Relaxed structures from a DFT study of an As dangling bond (backed by two Ga) near the interface of Al2O3 on As-terminated GaAs(001)

They can include metastable forms and reference structures, such as a clean host or a free molecule. Learned potentials proposed many of the starting structures, and made any amorphous part.

A reaction's end (Al56As56Ga48H5O78, charge +1), relaxed in r2SCAN:
243
Lattice="11.3358 0 0 0 11.3358 0 -0.0883 -0.3394 31.3893" pbc="T T T"
As 9.629 3.463 0.051
As 3.641 3.519 0.273
As 1.125 6.525 0.275
As 7.546 7.304 0.315
As 0.877 0.4 0.385
H 0.058 5.469 0.516
As 10.332 10.019 0.559
As 4.86 10.15 0.743
As 6.57 0.584 0.926
Ga 8.583 5.277 1.402
Ga 11.168 2.515 1.626
Ga 2.709 5.266 1.696
Ga 5.386 2.673 1.761
Ga 0.042 8.064 1.817
Ga 5.902 8.174 1.879
Ga 2.762 11.016 1.893
Ga 8.582 10.935 2.084
As 7.08 3.967 3.011
As 4.242 6.734 3.051
As 9.846 6.674 3.128
As 1.322 3.845 3.158
As 4.132 1.161 3.292
As 9.944 1.157 3.297
As 1.445 9.48 3.257
As 7.149 9.531 3.453
Ga 5.654 5.323 4.498
Ga 8.419 2.565 4.579
Ga 11.277 5.288 4.561
Ga 2.874 8.064 4.618
Ga 0.006 10.968 4.636
Ga 2.717 2.539 4.685
Ga 8.552 8.037 4.719
Ga 5.613 11.029 4.664
As 7.063 1.106 6.03
As 4.231 3.946 6.002
As 9.862 3.918 6.034
As 1.402 6.675 6.004
As 7.031 6.676 6.049
As 4.221 9.552 6.039
As 1.378 1.051 6.083
As 9.94 9.543 6.059
Ga 5.63 2.512 7.42
Ga 11.274 2.475 7.449
Ga 0.022 8.119 7.433
Ga 5.646 8.144 7.446
Ga 8.486 10.982 7.436
Ga 2.815 5.312 7.46
Ga 8.457 5.296 7.471
Ga 2.812 10.968 7.47
As 4.243 1.077 8.849
As 9.902 6.73 8.843
As 9.888 1.056 8.887
As 1.383 3.88 8.866
As 7.043 3.88 8.877
As 4.223 6.745 8.881
As 1.402 9.532 8.871
As 7.064 9.562 8.864
Ga 2.823 2.473 10.274
Ga 8.461 2.474 10.289
Ga 5.644 5.317 10.27
Ga 11.293 5.309 10.264
Ga 2.803 8.145 10.308
Ga 8.486 8.128 10.264
Ga -0.019 10.941 10.271
Ga 5.657 11.006 10.271
As 1.431 1.008 11.667
As 7.077 1.058 11.728
As 4.229 3.925 11.694
As 9.842 3.939 11.698
As 1.379 6.697 11.707
As 7.093 6.688 11.702
As 9.879 9.537 11.698
As 4.221 9.601 11.688
Ga -0.032 2.461 12.944
Ga 5.655 8.148 13.001
Ga 5.691 2.552 13.088
Ga 2.796 5.301 13.143
Ga 11.255 8.078 13.094
Ga 8.491 10.952 13.141
Ga 8.444 5.298 13.246
Ga 2.85 10.998 13.183
As 9.954 1.109 14.43
As 1.358 3.765 14.424
As 4.317 1.181 14.531
As 4.271 6.807 14.484
As 1.332 9.492 14.492
As 7.008 9.493 14.5
As 7.023 3.854 14.701
As 9.905 6.727 14.667
Ga 0.084 11.095 15.843
Ga 11.22 5.022 15.905
Ga 2.827 8.184 15.916
Ga 5.747 11.058 15.894
Ga 8.593 2.389 16.027
Ga 2.802 2.502 15.977
Ga 5.46 5.305 16.011
Ga 8.406 8.168 16.029
As 1.897 6.076 17.002
As 3.725 10.207 17.147
As 9.479 10.151 17.124
As 7.601 0.471 17.424
As 1.847 0.618 17.383
As 3.66 4.367 17.436
As 10.119 3.571 17.499
As 7.029 6.669 17.513
H 6.593 2.85 17.835
H 6.058 3.323 18.064
H 1.415 6.31 18.418
Al 8.705 5.205 18.597
Al 10.021 9.893 19.456
Al 4.259 10.289 19.502
O 9.754 6.119 19.682
Al 6.392 7.411 19.733
O 10.886 8.37 19.896
O 5.074 8.756 20.018
O 5.353 0.338 20.052
O 8.191 4.355 20.165
O 2.228 7.507 20.227
O 8.417 10.144 20.159
O 2.587 10.335 20.174
Al 7.274 0.127 20.344
O 2.736 1.996 20.273
Al 1.488 0.589 20.438
Al 1.193 9.095 20.381
O 0.075 10.68 20.38
O 5.479 3.272 20.451
O 5.124 6.279 20.455
O 8.238 1.619 20.56
Al 4.451 1.816 20.598
O 0.263 1.977 20.618
O 0.361 4.642 20.628
Al 3.937 7.578 20.706
Al 7.247 3.095 20.846
O 2.849 4.695 20.818
Al 1.556 5.921 20.797
O 7.754 7.757 20.788
Al 9.896 4.771 20.936
Al 9.6 7.432 20.903
Al 1.54 3.28 20.958
Al 4.596 4.724 21.162
Al 9.986 1.676 21.296
Al 7.879 9.227 21.898
O 9.691 3.28 22.076
O 9.626 8.902 22.14
O 7.208 10.918 22.145
O 9.744 6.075 22.17
O 1.058 9.064 22.155
O 1.778 0.626 22.297
O 4.409 1.703 22.361
O 3.759 7.734 22.439
Al 10.938 10.129 22.419
O 10.143 0.404 22.488
O 1.328 6.38 22.513
O 7.016 2.917 22.617
O 1.488 3.452 22.897
O 4.858 4.557 22.871
O 4.176 10.259 22.91
Al 3.413 0.392 23.037
Al 2.068 7.927 23.024
O 6.684 8.517 23.172
Al 4.941 8.815 23.273
Al 8.579 3.071 23.443
Al 5.457 2.604 23.472
Al 1.353 1.808 23.592
Al 1.317 5.071 23.715
Al 7.522 0.228 23.778
Al 9.542 5.951 23.901
O 8.649 1.551 24.245
O 11.222 10.349 24.204
O 6.022 0.948 24.381
O 8.5 4.526 24.378
O 2.751 1.132 24.509
O 8.757 7.406 24.46
Al 10.056 0.417 24.572
O -0.03 1.81 24.626
Al 4.606 5.069 24.607
O 11.104 5.384 24.65
O 2.764 5.621 24.598
O 8.669 10.412 24.569
O 2.064 8.507 24.673
Al 6.738 7.669 24.834
O 4.926 8.245 24.941
O 4.939 3.326 24.96
O 6.291 5.939 25.037
Al 9.118 8.888 25.366
Al 0.785 9.531 25.423
Al 3.489 9.009 25.822
Al 7.509 4.903 25.855
O 4.259 10.601 25.943
Al 5.619 0.371 26.017
Al 2.865 0.556 26.203
O 7.567 8.523 26.276
O 10.733 8.755 26.302
Al -0.013 1.995 26.417
Al 2.736 6.036 26.395
O 1.923 10.355 26.417
O 10.31 0.515 26.51
O 4.157 5.048 26.498
Al 10.826 5.132 26.488
O 8.999 5.641 26.619
Al 4.732 3.392 26.739
O 1.719 1.886 26.823
O 7.003 0.059 26.938
O 4.467 1.519 26.85
O 10.612 3.48 26.962
O 6.562 3.833 26.966
O 1.139 5.619 26.97
O 3.169 7.689 26.975
Al 7.705 8.401 28.004
Al 11.117 8.682 28.126
Al 10.333 0.315 28.285
O 3.756 3.156 28.43
Al 8.841 5.667 28.402
O 7.418 6.735 28.495
Al 1.743 2.373 28.571
O 9.404 8.601 28.626
Al 6.949 0.139 28.657
O 11.208 1.779 28.709
Al 6.823 3.573 28.742
O 10.556 5.521 28.681
O 1.047 7.624 28.695
O 0.197 10.342 28.672
Al 4.45 1.4 28.763
Al 2.968 7.712 28.772
O 8.493 4.026 28.88
Al 1.051 5.744 28.917
O 5.146 -0.238 28.996
O 6.243 1.933 28.998
O 8.808 0.012 29.124
O 2.666 0.892 29.069
Al 10.545 3.543 29.075
O 2.917 5.899 29.078
O 1.068 3.9 29.152
O 7.106 9.536 29.238
O 4.848 7.79 29.296
O 5.668 4.857 29.4
O 2.952 9.433 29.381
Al 3.91 4.492 29.642
Al 1.757 10.746 29.561
Al 6.108 6.566 29.75
Al 4.769 9.548 29.744
Al 8.8 9.725 29.972
H 6.858 0.413 30.858

A reaction's end (Al56As56Ga48H5O78, charge +1), relaxed in r2SCAN:
243
Lattice="11.3358 0 0 0 11.3358 0 -0.0883 -0.3394 31.3893" pbc="T T T"
As 9.624 3.471 0.051
As 3.631 3.525 0.276
As 1.117 6.531 0.272
As 7.544 7.317 0.315
As 0.87 0.409 0.382
H 0.052 5.476 0.521
As 10.327 10.029 0.562
As 4.856 10.161 0.742
As 6.566 0.595 0.922
Ga 8.58 5.29 1.396
Ga 11.164 2.526 1.624
Ga 2.704 5.278 1.692
Ga 5.381 2.684 1.755
Ga 0.037 8.077 1.811
Ga 5.899 8.188 1.877
Ga 2.756 11.029 1.885
Ga 8.576 10.949 2.081
As 7.073 3.983 3.002
As 4.236 6.749 3.046
As 9.84 6.689 3.12
As 1.316 3.86 3.154
As 1.44 9.494 3.249
As 4.122 1.177 3.283
As 9.937 1.172 3.295
As 7.143 9.548 3.452
Ga 5.65 5.34 4.489
Ga 8.41 2.585 4.568
Ga 11.271 5.306 4.552
Ga 2.868 8.082 4.609
Ga 0.002 10.981 4.627
Ga 2.711 2.554 4.678
Ga 8.549 8.053 4.711
Ga 5.603 11.052 4.652
As 7.048 1.132 6.018
As 9.852 3.939 6.023
As 4.225 3.964 5.991
As 1.393 6.696 5.993
As 7.026 6.695 6.04
As 4.211 9.578 6.026
As 1.369 1.068 6.075
As 9.936 9.558 6.051
Ga 5.622 2.539 7.416
Ga 11.26 2.494 7.433
Ga 2.807 5.332 7.44
Ga 0.017 8.136 7.428
Ga 5.643 8.177 7.423
Ga 8.473 11.004 7.408
Ga 8.453 5.318 7.464
Ga 2.803 10.987 7.463
As 4.234 1.1 8.842
As 1.369 3.904 8.841
As 4.215 6.779 8.845
As 9.895 6.753 8.842
As 7.063 9.59 8.843
As 9.862 1.077 8.862
As 7.037 3.909 8.875
As 1.393 9.553 8.868
Ga 2.8 2.5 10.248
Ga 5.647 5.385 10.238
Ga 11.275 10.957 10.242
Ga 8.452 2.493 10.284
Ga 11.286 5.321 10.255
Ga 2.804 8.159 10.292
Ga 8.481 8.166 10.255
Ga 5.662 11.035 10.251
As 1.365 1.048 11.622
As 4.208 3.995 11.628
As 7.072 1.074 11.735
As 9.834 3.951 11.69
As 1.372 6.719 11.688
As 7.082 6.749 11.697
As 4.247 9.61 11.661
As 9.858 9.57 11.708
Ga 11.247 2.456 12.981
Ga 5.697 2.657 12.997
Ga 2.758 10.955 13.046
Ga 2.794 5.333 13.127
Ga 11.246 8.088 13.081
Ga 5.672 8.205 13.05
Ga 8.439 5.335 13.208
Ga 8.501 10.999 13.188
As 4.052 1.372 14.275
As 1.357 3.783 14.402
As 1.359 9.493 14.446
As 9.959 1.096 14.521
As 4.292 6.811 14.478
As 9.915 6.711 14.638
As 7.11 9.464 14.582
As 7.016 3.902 14.659
H 5.213 0.594 14.937
Ga 11.229 5.038 15.883
Ga 2.831 8.18 15.877
Ga 0.113 10.99 15.894
Ga 8.546 2.456 16.027
Ga 2.752 2.561 16.031
Ga 5.492 5.332 16.021
Ga 8.603 8.178 16.138
Ga 5.914 10.822 16.198
As 1.905 6.097 16.986
As 3.712 10.2 17.147
As 9.595 10.134 17.153
As 1.867 0.636 17.374
As 3.691 4.394 17.448
As 10.128 3.589 17.476
As 7.063 6.684 17.512
As 7.104 1.069 17.576
H 5.892 2.037 17.635
H 1.424 6.365 18.393
Al 8.711 5.196 18.605
Al 10.036 9.84 19.438
Al 4.247 10.254 19.524
O 9.749 6.098 19.703
Al 6.4 7.384 19.74
O 10.898 8.324 19.963
O 5.064 8.718 20.017
O 5.329 0.279 20.104
O 8.402 10.127 20.13
O 8.201 4.316 20.155
O 2.235 7.475 20.239
O 2.573 10.302 20.169
O 2.733 1.967 20.277
Al 7.272 0.112 20.37
O 5.485 3.238 20.431
Al 1.189 9.06 20.405
O 0.07 10.646 20.418
Al 1.483 0.557 20.461
O 5.134 6.246 20.459
O 8.256 1.589 20.593
Al 4.45 1.785 20.596
O 0.266 1.95 20.627
O 0.364 4.617 20.63
Al 3.942 7.538 20.719
Al 7.251 3.063 20.838
O 2.852 4.669 20.82
Al 1.555 5.896 20.81
O 7.753 7.733 20.802
Al 9.898 4.747 20.946
Al 9.603 7.409 20.931
Al 1.542 3.255 20.962
Al 4.602 4.689 21.154
Al 9.992 1.651 21.313
Al 7.876 9.209 21.899
O 9.7 3.261 22.087
O 9.745 6.047 22.187
O 9.615 8.891 22.16
O 1.07 9.042 22.18
O 7.216 10.898 22.157
O 1.786 0.604 22.309
O 4.408 1.693 22.363
Al 10.94 10.108 22.418
O 10.153 0.388 22.513
O 1.329 6.355 22.524
O 3.766 7.706 22.452
O 7.016 2.903 22.612
O 1.49 3.432 22.902
O 4.859 4.527 22.868
O 4.173 10.237 22.917
Al 3.424 0.378 23.048
Al 2.074 7.899 23.04
O 6.683 8.5 23.177
Al 4.942 8.797 23.281
Al 8.577 3.054 23.443
Al 5.455 2.6 23.468
Al 1.358 1.789 23.599
Al 1.316 5.048 23.725
Al 7.522 0.212 23.79
Al 9.542 5.929 23.916
O 11.221 10.325 24.212
O 8.647 1.537 24.252
O 6.017 0.933 24.382
O 8.497 4.505 24.384
O 2.756 1.12 24.518
O 8.757 7.388 24.468
Al 10.059 0.4 24.567
O -0.026 1.795 24.63
Al 4.608 5.054 24.606
O 2.767 5.604 24.601
O 8.669 10.399 24.581
O 11.105 5.363 24.663
O 2.069 8.483 24.689
Al 6.742 7.654 24.838
O 4.946 3.313 24.964
O 6.29 5.924 25.036
O 4.929 8.232 24.951
Al 9.122 8.873 25.367
Al 0.788 9.512 25.429
Al 3.494 8.996 25.83
Al 7.505 4.886 25.856
Al 5.617 0.361 26.019
O 4.258 10.589 25.951
Al 2.864 0.542 26.21
O 7.57 8.51 26.279
O 10.734 8.736 26.31
Al -0.014 1.982 26.417
Al 2.74 6.026 26.397
O 1.922 10.341 26.424
O 10.31 0.504 26.516
O 4.159 5.037 26.501
Al 10.827 5.121 26.503
O 8.994 5.624 26.619
Al 4.733 3.38 26.742
O 1.716 1.872 26.831
O 7.001 0.053 26.939
O 4.465 1.509 26.854
O 10.613 3.465 26.974
O 6.561 3.822 26.973
O 1.145 5.606 26.974
O 3.174 7.676 26.984
Al 7.705 8.393 28.006
Al 11.116 8.672 28.131
Al 10.332 0.305 28.29
O 3.758 3.148 28.434
Al 8.838 5.657 28.4
O 7.417 6.727 28.5
Al 1.737 2.362 28.578
O 9.402 8.592 28.633
Al 6.948 0.131 28.657
O 11.207 1.766 28.725
Al 6.822 3.564 28.748
O 10.556 5.516 28.668
O 1.048 7.614 28.698
O 0.196 10.331 28.678
Al 4.449 1.392 28.764
Al 2.967 7.703 28.779
O 8.492 4.019 28.884
Al 1.052 5.734 28.916
O 5.145 -0.245 28.996
O 6.242 1.924 29.003
O 8.805 0.004 29.128
O 2.666 0.884 29.076
Al 10.543 3.531 29.072
O 2.917 5.891 29.085
O 1.065 3.892 29.157
O 7.103 9.528 29.239
O 4.846 7.783 29.304
O 5.669 4.85 29.409
O 2.95 9.425 29.386
Al 3.911 4.485 29.644
Al 1.755 10.739 29.563
Al 4.768 9.542 29.744
Al 6.107 6.561 29.753
Al 8.796 9.717 29.975
H 6.853 0.423 30.856

A reaction's end (Al56As56Ga48H5O78, charge +1), relaxed in HSE06:
243
Lattice="11.3358 0 0 0 11.3358 0 -0.0883 -0.3394 31.3893" pbc="T T T"
As 9.625 3.468 0.026
As 3.626 3.51 0.263
As 1.104 6.502 0.253
As 7.567 7.344 0.294
As 0.868 0.404 0.376
H 0.043 5.451 0.527
As 10.342 10.037 0.551
As 4.867 10.163 0.739
As 6.568 0.585 0.914
Ga 8.594 5.299 1.369
Ga 11.173 2.536 1.605
Ga 5.392 2.686 1.739
Ga 2.715 5.277 1.675
Ga 0.046 8.073 1.784
Ga 5.911 8.184 1.863
Ga 2.763 11.027 1.874
Ga 8.586 10.947 2.071
As 7.088 3.987 2.977
As 4.247 6.747 3.027
As 1.327 3.859 3.139
As 9.85 6.688 3.101
As 1.448 9.488 3.229
As 4.136 1.173 3.266
As 9.951 1.175 3.277
As 7.151 9.547 3.44
Ga 5.662 5.337 4.472
Ga 11.28 5.305 4.538
Ga 8.42 2.586 4.551
Ga 2.88 8.08 4.594
Ga 0.013 10.979 4.607
Ga 5.613 11.049 4.642
Ga 2.721 2.549 4.664
Ga 8.56 8.05 4.698
As 7.062 1.131 6.005
As 9.863 3.936 6.011
As 4.238 3.959 5.973
As 1.405 6.694 5.979
As 7.038 6.69 6.027
As 4.223 9.57 6.018
As 9.948 9.558 6.034
As 1.382 1.061 6.061
Ga 5.635 2.538 7.404
Ga 11.273 2.488 7.421
Ga 2.82 5.325 7.424
Ga 0.03 8.137 7.415
Ga 5.656 8.167 7.42
Ga 8.489 11.003 7.396
Ga 8.466 5.316 7.456
Ga 2.816 10.983 7.455
As 4.246 1.101 8.83
As 1.383 3.901 8.83
As 4.231 6.755 8.839
As 9.911 6.752 8.831
As 7.078 9.588 8.831
As 9.882 1.071 8.857
As 7.051 3.905 8.868
As 1.404 9.55 8.862
Ga 2.81 2.497 10.243
Ga 11.3 5.316 10.245
Ga 8.498 8.165 10.244
Ga 5.681 11.039 10.239
Ga 11.296 10.956 10.25
Ga 8.468 2.488 10.273
Ga 5.662 5.364 10.254
Ga 2.816 8.14 10.271
As 1.39 1.052 11.63
As 4.259 9.594 11.617
As 7.097 1.075 11.726
As 4.237 3.95 11.651
As 9.837 3.959 11.686
As 1.39 6.702 11.686
As 7.102 6.749 11.692
As 9.871 9.565 11.706
Ga 11.241 2.453 12.97
Ga 5.706 2.604 13.048
Ga 5.717 8.245 13.024
Ga 2.828 10.969 13.023
Ga 2.849 5.335 13.111
Ga 11.256 8.076 13.071
Ga 8.443 5.341 13.217
Ga 8.499 10.986 13.187
As 4.321 1.103 14.36
As 1.355 3.819 14.399
As 4.314 6.857 14.447
As 1.371 9.518 14.39
As 9.949 1.11 14.526
As 7.055 9.544 14.602
As 7.024 3.906 14.679
As 9.907 6.734 14.655
Ga 2.544 2.099 15.62
Ga 2.849 8.247 15.822
Ga 11.202 5.037 15.912
Ga 0.072 10.94 15.863
Ga 5.689 11.129 15.904
Ga 5.555 5.434 15.989
Ga 8.529 2.442 16.081
Ga 8.56 8.247 16.121
H 3.198 3.536 16.923
As 1.869 6.242 16.951
As 3.714 10.206 17.138
As 9.545 10.193 17.161
As 1.858 0.553 17.36
As 7.028 1.054 17.541
As 10.138 3.583 17.512
As 7.093 6.713 17.529
As 3.757 4.797 17.619
H 5.929 2.139 17.688
H 1.381 6.63 18.321
Al 8.714 5.198 18.615
Al 10.022 9.846 19.439
Al 4.225 10.255 19.514
O 9.742 6.101 19.722
Al 6.38 7.391 19.751
O 10.88 8.332 19.962
O 5.034 8.713 20.01
O 5.303 0.277 20.106
O 8.389 10.127 20.128
O 8.19 4.322 20.161
O 2.547 10.306 20.168
Al 7.261 0.116 20.339
O 2.715 1.96 20.288
O 2.214 7.46 20.262
O 5.468 3.237 20.439
Al 1.166 9.061 20.416
O 0.058 10.649 20.431
Al 1.47 0.552 20.515
O 5.118 6.25 20.482
O 8.248 1.59 20.581
Al 4.435 1.779 20.61
O 0.257 1.945 20.651
O 0.357 4.618 20.654
Al 3.924 7.541 20.732
Al 7.244 3.061 20.834
O 7.734 7.74 20.809
O 2.84 4.657 20.86
Al 1.549 5.886 20.857
Al 9.584 7.414 20.941
Al 1.526 3.249 20.993
Al 9.885 4.752 20.959
Al 4.593 4.687 21.175
Al 9.976 1.65 21.322
Al 7.862 9.221 21.893
O 9.682 3.261 22.085
O 7.207 10.908 22.143
O 9.733 6.051 22.2
O 9.596 8.893 22.158
O 1.05 9.041 22.187
O 1.783 0.609 22.339
O 4.397 1.7 22.373
Al 10.917 10.106 22.425
O 10.142 0.388 22.519
O 3.753 7.719 22.461
O 7.008 2.9 22.606
O 1.321 6.359 22.558
O 1.472 3.432 22.929
O 4.858 4.518 22.883
O 4.152 10.241 22.931
Al 2.065 7.909 23.049
Al 3.424 0.388 23.072
O 6.671 8.514 23.181
Al 4.932 8.808 23.292
Al 8.562 3.057 23.441
Al 5.451 2.611 23.468
Al 1.351 1.791 23.625
Al 7.517 0.219 23.776
Al 1.306 5.049 23.754
Al 9.531 5.928 23.931
O 8.64 1.541 24.247
O 11.2 10.318 24.217
O 6.013 0.93 24.378
O 8.479 4.506 24.381
O 2.755 1.133 24.533
O 8.75 7.393 24.471
Al 10.046 0.401 24.574
Al 4.606 5.05 24.621
O 2.766 5.595 24.614
O 8.658 10.407 24.578
O -0.033 1.785 24.651
O 11.092 5.359 24.68
O 2.059 8.491 24.694
Al 6.738 7.664 24.839
O 4.962 3.315 24.972
O 6.282 5.934 25.038
O 4.926 8.245 24.957
Al 9.118 8.882 25.362
Al 0.778 9.517 25.432
Al 3.482 9.004 25.832
Al 7.492 4.891 25.855
Al 5.61 0.366 26.016
O 4.25 10.597 25.955
Al 2.862 0.543 26.219
O 7.572 8.517 26.276
O 10.728 8.742 26.312
Al -0.022 1.97 26.44
Al 2.742 6.023 26.407
O 1.921 10.341 26.418
O 10.299 0.497 26.525
O 4.159 5.032 26.501
Al 10.821 5.117 26.524
O 8.984 5.614 26.612
Al 4.738 3.38 26.748
O 1.712 1.867 26.835
O 6.989 0.057 26.938
O 4.462 1.511 26.854
O 10.61 3.459 26.988
O 6.556 3.831 26.978
O 1.146 5.6 26.973
O 3.171 7.677 26.98
Al 7.71 8.395 28.001
Al 11.112 8.671 28.131
Al 10.326 0.295 28.295
O 3.767 3.149 28.43
Al 8.828 5.652 28.39
O 7.416 6.73 28.488
Al 1.736 2.356 28.578
O 10.553 5.514 28.635
O 9.401 8.591 28.633
Al 6.943 0.129 28.653
O 11.209 1.756 28.713
O 1.045 7.613 28.694
O 0.195 10.326 28.677
Al 4.453 1.395 28.761
Al 6.813 3.57 28.75
Al 2.963 7.704 28.774
O 8.478 4.026 28.89
Al 1.052 5.732 28.91
O 5.145 -0.242 29.001
O 6.24 1.927 29
O 8.799 -0.003 29.128
O 2.669 0.884 29.072
Al 10.549 3.527 29.056
O 1.064 3.887 29.146
O 2.915 5.892 29.076
O 7.101 9.527 29.227
O 4.839 7.785 29.304
O 5.666 4.859 29.417
O 2.947 9.424 29.385
Al 3.909 4.487 29.639
Al 1.755 10.739 29.558
Al 6.109 6.571 29.747
Al 4.764 9.543 29.742
Al 8.787 9.71 29.975
H 6.854 0.418 30.848

A reaction's end (Al56As56Ga48H5O78, charge +1), relaxed in HSE06:
243
Lattice="11.3358 0 0 0 11.3358 0 -0.0883 -0.3394 31.3893" pbc="T T T"
As 9.622 3.464 0.026
As 3.625 3.512 0.263
As 1.102 6.502 0.256
As 7.555 7.33 0.304
As 0.864 0.396 0.38
H 0.039 5.449 0.52
As 10.335 10.031 0.554
As 4.858 10.156 0.743
As 6.558 0.579 0.92
Ga 8.582 5.287 1.379
Ga 11.164 2.529 1.612
Ga 5.382 2.678 1.749
Ga 2.705 5.27 1.681
Ga 0.037 8.063 1.794
Ga 5.899 8.172 1.87
Ga 2.754 11.018 1.885
Ga 8.576 10.939 2.076
As 7.077 3.975 2.993
As 4.235 6.737 3.04
As 1.318 3.85 3.146
As 9.839 6.678 3.112
As 1.435 9.48 3.243
As 4.127 1.165 3.279
As 9.941 1.165 3.284
As 7.141 9.536 3.445
Ga 5.648 5.325 4.488
Ga 8.411 2.571 4.567
Ga 11.27 5.294 4.551
Ga 2.867 8.069 4.61
Ga -0.002 10.971 4.624
Ga 2.71 2.542 4.678
Ga 8.546 8.041 4.71
Ga 5.604 11.035 4.655
As 7.055 1.113 6.022
As 9.853 3.924 6.026
As 4.223 3.951 5.995
As 1.393 6.68 5.997
As 7.022 6.68 6.042
As 4.213 9.558 6.033
As 1.369 1.055 6.077
As 9.931 9.549 6.052
Ga 5.621 2.517 7.416
Ga 11.264 2.482 7.445
Ga 0.014 8.125 7.429
Ga 5.638 8.15 7.442
Ga 8.476 10.988 7.431
Ga 2.806 5.317 7.456
Ga 8.449 5.301 7.468
Ga 2.804 10.974 7.468
As 4.233 1.084 8.85
As 9.893 6.738 8.843
As 9.876 1.063 8.886
As 1.372 3.887 8.866
As 7.033 3.886 8.876
As 4.213 6.752 8.879
As 1.392 9.539 8.871
As 7.054 9.569 8.863
Ga 2.811 2.481 10.277
Ga 8.449 2.48 10.293
Ga 5.634 5.324 10.271
Ga 11.282 5.316 10.269
Ga 8.476 8.136 10.266
Ga 2.793 8.152 10.311
Ga 5.647 11.013 10.274
Ga 11.305 10.95 10.271
As 1.416 1.018 11.672
As 7.067 1.064 11.737
As 4.219 3.933 11.701
As 9.825 3.947 11.706
As 1.369 6.705 11.714
As 7.084 6.693 11.706
As 9.866 9.549 11.704
As 4.21 9.609 11.694
Ga 11.285 2.467 12.954
Ga 5.647 8.155 13.005
Ga 5.676 2.556 13.098
Ga 11.244 8.089 13.098
Ga 2.789 5.311 13.153
Ga 2.836 11.009 13.187
Ga 8.484 10.963 13.157
Ga 8.427 5.304 13.259
As 1.341 3.779 14.43
As 9.933 1.127 14.457
As 4.297 1.189 14.543
As 4.269 6.815 14.494
As 1.319 9.51 14.494
As 7.001 9.498 14.513
As 7.004 3.858 14.723
As 9.886 6.741 14.673
Ga 11.2 5.039 15.905
Ga 2.815 8.199 15.907
Ga 0.072 11.107 15.857
Ga 5.734 11.06 15.9
Ga 2.777 2.516 15.985
Ga 5.446 5.309 16.032
Ga 8.395 8.175 16.048
Ga 8.566 2.404 16.065
As 1.878 6.108 16.984
As 9.462 10.164 17.139
As 3.703 10.223 17.152
As 7.595 0.472 17.445
As 1.846 0.617 17.396
As 3.612 4.402 17.436
As 10.126 3.575 17.51
As 7.03 6.658 17.529
H 5.513 1.934 17.711
H 5.291 2.619 17.928
H 1.412 6.384 18.394
Al 8.711 5.199 18.608
Al 10.013 9.883 19.471
Al 4.247 10.272 19.508
O 9.752 6.111 19.701
Al 6.384 7.398 19.749
O 10.877 8.363 19.903
O 5.056 8.733 20.013
O 5.348 0.311 20.069
O 8.198 4.339 20.167
O 2.218 7.483 20.245
O 8.407 10.129 20.166
O 2.574 10.313 20.177
O 2.738 1.982 20.28
Al 7.273 0.115 20.353
Al 1.488 0.574 20.448
O 5.491 3.257 20.444
Al 1.181 9.079 20.394
O 0.068 10.667 20.397
O 5.117 6.265 20.471
O 8.243 1.603 20.569
Al 4.456 1.8 20.597
O 0.265 1.963 20.627
O 0.365 4.629 20.642
Al 3.928 7.561 20.715
O 2.851 4.675 20.836
Al 1.56 5.899 20.827
O 7.745 7.748 20.801
Al 7.258 3.08 20.852
Al 9.897 4.763 20.946
Al 9.592 7.424 20.918
Al 1.54 3.263 20.973
Al 4.599 4.703 21.166
Al 9.988 1.664 21.306
Al 7.875 9.219 21.905
O 9.687 3.268 22.077
O 9.62 8.894 22.143
O 9.742 6.064 22.183
O 1.049 9.047 22.164
O 7.212 10.908 22.151
O 1.784 0.621 22.303
O 4.414 1.696 22.36
O 3.757 7.731 22.446
Al 10.932 10.119 22.421
O 10.148 0.395 22.497
O 1.33 6.367 22.534
O 7.019 2.905 22.617
O 1.48 3.441 22.91
O 4.861 4.528 22.874
O 4.167 10.251 22.917
Al 3.418 0.39 23.041
Al 2.068 7.917 23.029
O 6.678 8.514 23.179
Al 4.937 8.814 23.282
Al 8.577 3.061 23.443
Al 5.457 2.605 23.467
Al 1.352 1.795 23.597
Al 1.313 5.058 23.732
Al 7.527 0.223 23.78
Al 9.54 5.937 23.916
O 8.654 1.543 24.244
O 11.216 10.335 24.205
O 6.026 0.94 24.379
O 8.491 4.514 24.376
O 2.752 1.129 24.508
O 8.757 7.398 24.463
Al 10.058 0.407 24.572
O -0.025 1.794 24.634
Al 4.606 5.053 24.611
O 2.767 5.602 24.602
O 8.671 10.407 24.571
O 11.1 5.369 24.664
O 2.062 8.497 24.675
Al 6.736 7.666 24.837
O 4.927 8.248 24.947
O 4.955 3.317 24.963
O 6.287 5.936 25.033
Al 9.119 8.882 25.362
Al 0.784 9.522 25.421
Al 7.5 4.896 25.849
Al 3.483 9.01 25.821
O 4.255 10.601 25.94
Al 5.615 0.368 26.012
Al 2.867 0.546 26.198
O 7.574 8.516 26.274
O 10.734 8.749 26.301
Al -0.01 1.979 26.424
Al 2.742 6.028 26.395
O 1.93 10.341 26.406
O 10.311 0.505 26.513
O 4.158 5.036 26.491
Al 10.825 5.122 26.51
O 8.99 5.621 26.609
Al 4.738 3.384 26.74
O 4.464 1.513 26.846
O 1.721 1.869 26.824
O 6.993 0.054 26.933
O 10.617 3.464 26.973
O 6.559 3.834 26.968
O 1.147 5.608 26.965
O 3.171 7.682 26.97
Al 7.714 8.397 28.001
Al 11.119 8.677 28.123
Al 10.335 0.304 28.285
O 3.767 3.151 28.424
Al 8.833 5.652 28.388
O 7.423 6.732 28.491
Al 6.946 0.129 28.648
Al 1.744 2.36 28.569
O 10.556 5.513 28.638
O 9.409 8.597 28.624
O 11.216 1.764 28.705
Al 6.815 3.571 28.742
O 1.048 7.616 28.687
O 0.2 10.333 28.669
Al 4.454 1.395 28.755
Al 2.966 7.707 28.765
O 8.481 4.025 28.881
Al 1.055 5.736 28.904
O 5.147 -0.243 28.997
O 6.241 1.927 28.991
O 8.807 0.006 29.116
O 2.67 0.887 29.071
Al 10.555 3.532 29.056
O 1.071 3.891 29.139
O 2.918 5.896 29.072
O 7.113 9.533 29.226
O 4.843 7.79 29.297
O 5.667 4.859 29.406
O 2.946 9.427 29.38
Al 3.91 4.488 29.636
Al 1.757 10.744 29.559
Al 6.11 6.571 29.745
Al 4.759 9.546 29.744
Al 8.8 9.722 29.964
H 6.844 0.413 30.853
